Relaxed structures from a DFT study of the reaction SiCl4(g) + H* → SiCl3* + HCl(g) (exchange with a surface group; the two bonds swap partners) at a surface Si atom on H-covered Si(111)

They can include metastable forms, forms that only their symmetry keeps from distorting, and reference structures, such as a clean host or a free molecule. Many lattices were held, and may come from another functional. Learned potentials proposed many of the starting structures, and made any amorphous part.

A slab (3 Cl, 17 H and 73 Si atoms), relaxed in r2SCAN+rVV10 with the first 27 atoms held:
93
Lattice="11.5311 0 0 -5.7655 9.9862 0 0 0 27.5" pbc="T T F"
H 0 0 6
H 3.844 0 6
H 7.687 0 6
H -1.922 3.329 6
H 1.922 3.329 6
H 5.765 3.329 6
H -3.844 6.657 6
H 0 6.657 6
H 3.844 6.657 6
Si 0 0 7.49
Si 3.844 0 7.49
Si 7.687 0 7.49
Si -1.922 3.329 7.49
Si 1.922 3.329 7.49
Si 5.765 3.329 7.49
Si -3.844 6.657 7.49
Si 0 6.657 7.49
Si 3.844 6.657 7.49
Si 0 2.219 8.275
Si 3.844 2.219 8.275
Si 7.687 2.219 8.275
Si -1.922 5.548 8.275
Si 1.922 5.548 8.275
Si 5.766 5.548 8.275
Si -3.844 8.877 8.275
Si 0 8.877 8.275
Si 3.844 8.877 8.275
Si -0.002 2.222 10.623
Si 3.846 2.221 10.622
Si 7.688 2.218 10.618
Si -1.921 5.544 10.622
Si 1.922 5.548 10.625
Si 5.764 5.545 10.622
Si -3.843 8.876 10.624
Si 0.004 8.877 10.622
Si 3.841 8.877 10.623
Si 1.922 1.114 11.399
Si 5.769 1.11 11.405
Si 9.608 1.11 11.406
Si 0.002 4.439 11.415
Si 3.843 4.439 11.414
Si 7.688 4.434 11.405
Si -1.916 7.764 11.399
Si 1.923 7.765 11.415
Si 5.762 7.764 11.399
Si 1.924 1.116 13.745
Si -1.914 7.762 13.746
Si 5.761 7.761 13.745
Si 5.772 1.11 13.755
Si 9.607 1.11 13.756
Si 0.002 4.437 13.77
Si 3.845 4.437 13.769
Si 7.691 4.432 13.755
Si 1.923 7.765 13.771
Si 5.769 3.327 14.549
Si -3.841 6.658 14.511
Si -5.76 9.983 14.509
Si -1.921 9.983 14.511
Si -1.92 3.326 14.552
Si 1.925 3.328 14.559
Si 0.002 6.655 14.561
Si 3.846 6.655 14.559
Si 1.924 9.985 14.553
Si -3.84 6.662 16.848
Si -5.755 9.98 16.846
Si -1.924 9.98 16.848
Si -1.919 3.326 16.905
Si 1.926 3.311 16.919
Si 5.771 3.325 16.903
Si -0.009 6.662 16.922
Si 3.86 6.661 16.92
Si 1.925 9.984 16.906
Si -0.004 2.192 17.649
Si 3.856 2.192 17.649
Si -3.84 8.874 17.622
Si 3.865 8.892 17.649
Si 7.691 2.216 17.666
Si 1.926 5.544 17.663
Si 5.794 5.549 17.65
Si -1.943 5.55 17.651
Si -0.014 8.893 17.653
H -0.011 2.112 19.138
H 3.864 2.114 19.138
H -2.016 5.582 19.14
H 5.867 5.581 19.139
H -3.84 8.874 19.116
H -0.079 8.939 19.141
H 3.931 8.937 19.138
H 7.691 2.218 19.161
Si 1.927 5.539 20.002
Cl 0.281 4.59 20.765
Cl 3.571 4.589 20.767
Cl 1.927 7.439 20.765

A slab (4 Cl, 18 H and 73 Si atoms), relaxed in r2SCAN+rVV10 with the first 27 atoms held:
95
Lattice="11.5311 0 0 -5.7655 9.9862 0 0 0 30" pbc="T T F"
H 0 0 6
H 3.844 0 6
H 7.687 0 6
H -1.922 3.329 6
H 1.922 3.329 6
H 5.765 3.329 6
H -3.844 6.657 6
H 0 6.657 6
H 3.844 6.657 6
Si 0 0 7.49
Si 3.844 0 7.49
Si 7.687 0 7.49
Si -1.922 3.329 7.49
Si 1.922 3.329 7.49
Si 5.765 3.329 7.49
Si -3.844 6.657 7.49
Si 0 6.657 7.49
Si 3.844 6.657 7.49
Si 0 2.219 8.275
Si 3.844 2.219 8.275
Si 7.687 2.219 8.275
Si -1.922 5.548 8.275
Si 1.922 5.548 8.275
Si 5.766 5.548 8.275
Si -3.844 8.877 8.275
Si 0 8.877 8.275
Si 3.844 8.877 8.275
Si 0 2.218 10.622
Si 3.845 2.218 10.623
Si 7.688 2.219 10.622
Si -1.921 5.547 10.623
Si 1.923 5.547 10.623
Si 5.767 5.548 10.623
Si -3.843 8.876 10.623
Si 0.001 8.877 10.623
Si 3.845 8.877 10.622
Si 1.923 1.109 11.407
Si 5.767 1.109 11.407
Si 9.611 1.109 11.408
Si 0.002 4.437 11.406
Si 3.846 4.437 11.405
Si 7.689 4.437 11.407
Si -1.92 7.766 11.406
Si 1.924 7.767 11.406
Si 5.766 7.767 11.406
Si 1.922 1.108 13.758
Si 5.767 1.109 13.759
Si 9.611 1.109 13.759
Si 0.001 4.437 13.758
Si 3.847 4.436 13.756
Si 7.689 4.438 13.759
Si -1.921 7.767 13.756
Si 1.924 7.767 13.758
Si 5.767 7.769 13.758
Si 0.001 0 14.547
Si 3.845 -0.001 14.543
Si 7.689 -0.001 14.544
Si -1.92 3.328 14.544
Si 1.925 3.326 14.539
Si 5.769 3.327 14.544
Si -3.842 6.657 14.542
Si 0 6.658 14.539
Si 3.848 6.657 14.538
Si 0.003 0 16.898
Si 7.689 -0.001 16.895
Si -1.919 3.328 16.895
Si 1.925 3.326 16.886
Si 5.769 3.328 16.895
Si -3.841 6.657 16.893
Si 0 6.658 16.887
Si 3.848 6.657 16.885
Si -1.919 9.985 16.894
Si 1.925 5.547 17.628
Si 0.004 2.221 17.655
Si 3.846 2.218 17.653
Si 7.691 2.218 17.657
Si -1.92 5.548 17.654
Si 5.768 5.548 17.653
Si -3.84 8.875 17.658
Si 0.002 8.875 17.655
Si 3.845 8.874 17.653
H 3.844 2.217 19.149
H -1.922 5.549 19.149
H 1.924 5.549 19.116
H 5.767 5.551 19.149
H 3.844 8.867 19.149
H 0.01 2.226 19.151
H 7.691 2.218 19.153
H -3.839 8.874 19.154
H 0.001 8.874 19.151
Cl 3.344 4.692 21.524
Cl 0.462 6.326 21.541
Si 1.881 5.459 22.691
Cl 1.043 3.972 23.771
Cl 2.675 6.842 23.93

A slab (4 Cl, 18 H and 73 Si atoms), relaxed in r2SCAN+rVV10 with the first 27 atoms held:
95
Lattice="11.5311 0 0 -5.7655 9.9862 0 0 0 30" pbc="T T F"
H 0 0 6
H 3.844 0 6
H 7.687 0 6
H -1.922 3.329 6
H 1.922 3.329 6
H 5.765 3.329 6
H -3.844 6.657 6
H 0 6.657 6
H 3.844 6.657 6
Si 0 0 7.49
Si 3.844 0 7.49
Si 7.687 0 7.49
Si -1.922 3.329 7.49
Si 1.922 3.329 7.49
Si 5.765 3.329 7.49
Si -3.844 6.657 7.49
Si 0 6.657 7.49
Si 3.844 6.657 7.49
Si 0 2.219 8.275
Si 3.844 2.219 8.275
Si 7.687 2.219 8.275
Si -1.922 5.548 8.275
Si 1.922 5.548 8.275
Si 5.766 5.548 8.275
Si -3.844 8.877 8.275
Si 0 8.877 8.275
Si 3.844 8.877 8.275
Si 0 2.221 10.622
Si 3.844 2.221 10.623
Si 7.688 2.219 10.619
Si -1.92 5.545 10.623
Si 1.923 5.547 10.623
Si 5.764 5.547 10.623
Si -3.843 8.876 10.629
Si 0.003 8.876 10.623
Si 3.842 8.876 10.622
Si 1.922 1.114 11.407
Si 5.767 1.11 11.402
Si 9.61 1.109 11.4
Si 0.004 4.439 11.411
Si 3.843 4.439 11.414
Si 7.687 4.437 11.403
Si -1.916 7.763 11.405
Si 1.923 7.763 11.412
Si 5.761 7.765 11.407
Si 9.611 1.109 13.748
Si 1.921 1.115 13.758
Si 5.766 1.112 13.751
Si 0.004 4.44 13.766
Si 3.845 4.438 13.77
Si 7.686 4.437 13.751
Si -1.916 7.762 13.755
Si 1.922 7.763 13.766
Si 5.76 7.765 13.759
Si 0.002 0 14.532
Si 7.688 0.001 14.53
Si 5.769 3.326 14.547
Si 9.609 3.327 14.529
Si -3.843 6.658 14.525
Si -1.921 9.983 14.523
Si 1.924 3.333 14.564
Si 0.003 6.655 14.566
Si 3.841 6.654 14.565
Si 7.688 0.004 16.873
Si 1.925 3.316 16.927
Si 5.773 3.325 16.898
Si 9.606 3.325 16.873
Si -3.844 6.659 16.867
Si -0.011 6.662 16.931
Si 3.857 6.663 16.928
Si -5.76 9.985 16.875
Si -1.923 9.98 16.864
Si 3.859 2.199 17.65
Si -1.943 5.536 17.649
Si -3.84 8.873 17.64
Si 3.845 8.899 17.649
Si -0.016 2.209 17.65
Si 7.696 2.214 17.652
Si 1.925 5.548 17.681
Si 5.787 5.542 17.659
Si 0.001 8.898 17.652
H 3.882 2.139 19.138
H -0.06 2.181 19.141
H 7.721 2.201 19.144
H -2.006 5.507 19.139
H 5.841 5.544 19.148
H -3.833 8.871 19.135
H -0.007 8.962 19.142
H 3.851 8.96 19.139
Si 1.917 5.566 20.043
Cl 1.964 3.666 20.845
Cl 0.255 6.465 20.823
Cl 3.54 6.527 20.837
H 4.464 3.547 21.273
Cl 5.711 3.252 21.375

A slab (4 Cl, 18 H and 73 Si atoms), relaxed in r2SCAN+rVV10 with the first 27 atoms held:
95
Lattice="11.5311 0 0 -5.7655 9.9862 0 0 0 30" pbc="T T F"
H 0 0 6
H 3.844 0 6
H 7.687 0 6
H -1.922 3.329 6
H 1.922 3.329 6
H 5.765 3.329 6
H -3.844 6.657 6
H 0 6.657 6
H 3.844 6.657 6
Si 0 0 7.49
Si 3.844 0 7.49
Si 7.687 0 7.49
Si -1.922 3.329 7.49
Si 1.922 3.329 7.49
Si 5.765 3.329 7.49
Si -3.844 6.657 7.49
Si 0 6.657 7.49
Si 3.844 6.657 7.49
Si 0 2.219 8.275
Si 3.844 2.219 8.275
Si 7.687 2.219 8.275
Si -1.922 5.548 8.275
Si 1.922 5.548 8.275
Si 5.766 5.548 8.275
Si -3.844 8.877 8.275
Si 0 8.877 8.275
Si 3.844 8.877 8.275
Si 0.001 2.217 10.622
Si 3.845 2.216 10.622
Si 7.688 2.217 10.622
Si -1.921 5.545 10.623
Si 1.924 5.545 10.623
Si 5.767 5.547 10.622
Si -3.842 8.875 10.622
Si 0.001 8.873 10.621
Si 3.845 8.875 10.622
Si 1.923 1.107 11.407
Si 5.767 1.105 11.404
Si 9.611 1.107 11.407
Si 0.002 4.435 11.407
Si 3.846 4.435 11.407
Si 7.688 4.436 11.407
Si -1.92 7.764 11.406
Si 1.924 7.765 11.405
Si 5.767 7.766 11.407
Si 1.925 1.105 13.759
Si 5.768 1.103 13.755
Si 9.611 1.105 13.758
Si 0.002 4.433 13.758
Si 3.847 4.434 13.758
Si 7.689 4.434 13.758
Si -1.919 7.763 13.756
Si 1.923 7.763 13.756
Si 5.768 7.764 13.759
Si -1.919 3.324 14.543
Si 1.925 3.324 14.543
Si 5.768 3.32 14.54
Si -3.838 6.654 14.542
Si 0.003 6.653 14.542
Si 3.845 6.654 14.541
Si -5.762 9.982 14.544
Si -1.918 9.981 14.543
Si 1.924 9.981 14.542
Si -1.918 3.323 16.893
Si 1.926 3.323 16.893
Si 5.77 3.318 16.889
Si -3.836 6.653 16.891
Si 0.003 6.651 16.893
Si 3.844 6.653 16.89
Si -5.761 9.981 16.894
Si -1.917 9.981 16.894
Si 1.926 9.979 16.893
Si 5.77 5.54 17.627
Si 0.005 2.214 17.655
Si 3.848 2.213 17.655
Si 7.693 2.212 17.654
Si -1.917 5.54 17.656
Si 1.925 5.541 17.654
Si -3.839 8.871 17.655
Si 0.005 8.87 17.655
Si 3.849 8.87 17.655
H 7.695 2.213 19.149
H 1.922 5.54 19.149
H 5.77 5.538 19.116
H 0.005 2.215 19.15
H 3.845 2.215 19.151
H -1.914 5.54 19.151
H -3.839 8.876 19.151
H 0.005 8.87 19.151
H 3.848 8.873 19.151
Cl 5.826 3.636 21.491
Cl 4.083 6.444 21.476
Cl 7.389 6.549 21.473
Si 5.767 5.548 22.149
Cl 5.768 5.561 24.169

A slab (4 Cl, 18 H and 73 Si atoms), relaxed in r2SCAN+rVV10 with the first 27 atoms held:
95
Lattice="11.5311 0 0 -5.7655 9.9862 0 0 0 30" pbc="T T F"
H 0 0 6
H 3.844 0 6
H 7.687 0 6
H -1.922 3.329 6
H 1.922 3.329 6
H 5.765 3.329 6
H -3.844 6.657 6
H 0 6.657 6
H 3.844 6.657 6
Si 0 0 7.49
Si 3.844 0 7.49
Si 7.687 0 7.49
Si -1.922 3.329 7.49
Si 1.922 3.329 7.49
Si 5.765 3.329 7.49
Si -3.844 6.657 7.49
Si 0 6.657 7.49
Si 3.844 6.657 7.49
Si 0 2.219 8.275
Si 3.844 2.219 8.275
Si 7.687 2.219 8.275
Si -1.922 5.548 8.275
Si 1.922 5.548 8.275
Si 5.766 5.548 8.275
Si -3.844 8.877 8.275
Si 0 8.877 8.275
Si 3.844 8.877 8.275
Si 0.001 2.219 10.622
Si 3.844 2.217 10.622
Si 7.688 2.217 10.622
Si -1.921 5.545 10.623
Si 1.923 5.545 10.623
Si 5.766 5.546 10.622
Si -3.842 8.875 10.622
Si 0 8.874 10.623
Si 3.844 8.875 10.623
Si 1.922 1.108 11.406
Si 5.766 1.107 11.405
Si 9.611 1.108 11.405
Si 0.001 4.437 11.409
Si 3.845 4.435 11.407
Si 7.688 4.436 11.407
Si -1.92 7.764 11.409
Si 1.922 7.764 11.408
Si 5.768 7.765 11.404
Si 1.923 1.107 13.757
Si 5.767 1.106 13.756
Si 9.612 1.105 13.755
Si 0.002 4.436 13.761
Si 3.845 4.434 13.758
Si 7.688 4.434 13.758
Si -1.919 7.763 13.761
Si 1.922 7.762 13.759
Si 5.769 7.762 13.754
Si 1.924 3.325 14.546
Si 5.767 3.324 14.544
Si 9.611 3.324 14.541
Si -3.841 6.652 14.545
Si 3.848 6.654 14.539
Si -1.921 9.983 14.54
Si 1.924 9.982 14.539
Si 5.768 9.979 14.538
Si 0.002 6.654 14.554
Si 1.924 3.325 16.897
Si 5.768 3.324 16.895
Si 9.611 3.322 16.89
Si -3.839 6.65 16.896
Si 0.003 6.654 16.909
Si 3.849 6.652 16.887
Si -1.922 9.985 16.889
Si 1.926 9.983 16.887
Si 5.769 9.976 16.886
Si 0.001 2.207 17.644
Si 0.002 8.881 17.649
Si 3.846 8.87 17.65
Si 3.846 2.215 17.656
Si 7.691 2.213 17.653
Si -1.919 5.537 17.661
Si 1.932 5.544 17.656
Si 5.769 5.543 17.654
Si -3.84 8.87 17.653
H -0.012 2.183 19.137
H 7.693 2.211 19.149
H 1.959 5.549 19.149
H 5.765 5.545 19.15
H -3.841 8.875 19.149
H 0.001 8.917 19.142
H 3.845 8.87 19.146
H 3.845 2.213 19.152
H -1.93 5.525 19.156
Cl 0.028 6.978 21.334
Cl 0.788 3.77 21.489
Si 0.577 5.469 22.563
Cl 2.336 5.932 23.444
Cl -0.842 5.199 23.975

A slab (3 Cl, 17 H and 73 Si atoms), relaxed in r2SCAN+rVV10 with the first 27 atoms held:
93
Lattice="11.5311 0 0 -5.7655 9.9862 0 0 0 30" pbc="T T F"
H 0 0 6
H 3.844 0 6
H 7.687 0 6
H -1.922 3.329 6
H 1.922 3.329 6
H 5.765 3.329 6
H -3.844 6.657 6
H 0 6.657 6
H 3.844 6.657 6
Si 0 0 7.49
Si 3.844 0 7.49
Si 7.687 0 7.49
Si -1.922 3.329 7.49
Si 1.922 3.329 7.49
Si 5.765 3.329 7.49
Si -3.844 6.657 7.49
Si 0 6.657 7.49
Si 3.844 6.657 7.49
Si 0 2.219 8.275
Si 3.844 2.219 8.275
Si 7.687 2.219 8.275
Si -1.922 5.548 8.275
Si 1.922 5.548 8.275
Si 5.766 5.548 8.275
Si -3.844 8.877 8.275
Si 0 8.877 8.275
Si 3.844 8.877 8.275
Si 0.001 2.218 10.622
Si 3.845 2.218 10.622
Si 7.688 2.217 10.619
Si -1.919 5.545 10.623
Si 1.924 5.546 10.622
Si 5.764 5.545 10.622
Si -3.843 8.875 10.626
Si 0.002 8.873 10.623
Si 3.844 8.873 10.621
Si 1.924 1.111 11.405
Si 5.767 1.107 11.398
Si 9.611 1.107 11.399
Si 0.004 4.438 11.413
Si 3.843 4.436 11.412
Si 7.688 4.436 11.398
Si -1.917 7.762 11.405
Si 1.924 7.762 11.412
Si 5.762 7.762 11.405
Si 5.768 1.106 13.745
Si 9.611 1.105 13.746
Si 7.687 4.435 13.746
Si 1.924 1.112 13.756
Si 0.005 4.436 13.768
Si 3.841 4.437 13.766
Si -1.914 7.76 13.754
Si 1.923 7.759 13.767
Si 5.762 7.762 13.756
Si 5.769 3.324 14.53
Si 9.609 3.323 14.527
Si -3.842 6.654 14.524
Si -5.762 9.982 14.527
Si -1.92 9.982 14.524
Si 1.924 9.984 14.528
Si 1.923 3.326 14.565
Si 0.004 6.652 14.566
Si 3.843 6.651 14.566
Si 1.926 3.313 16.928
Si 5.772 3.321 16.875
Si 9.607 3.321 16.87
Si -3.841 6.654 16.866
Si -0.007 6.655 16.931
Si 3.855 6.657 16.931
Si -5.759 9.981 16.87
Si -1.92 9.979 16.866
Si 1.924 9.985 16.872
Si -0.016 2.204 17.648
Si 7.691 2.212 17.641
Si -1.939 5.531 17.648
Si 5.789 5.534 17.65
Si -3.839 8.87 17.637
Si 3.848 8.894 17.649
Si 3.865 2.2 17.65
Si 1.925 5.541 17.692
Si 0.002 8.892 17.651
H -0.065 2.172 19.139
H 3.912 2.158 19.14
H 7.696 2.213 19.135
H -1.999 5.502 19.139
H 5.846 5.51 19.14
H -3.836 8.869 19.132
H -0.003 8.955 19.141
H 3.853 8.958 19.139
Si 1.928 5.538 20.054
Cl 1.95 3.647 20.835
Cl 0.276 6.469 20.828
Cl 3.559 6.506 20.826
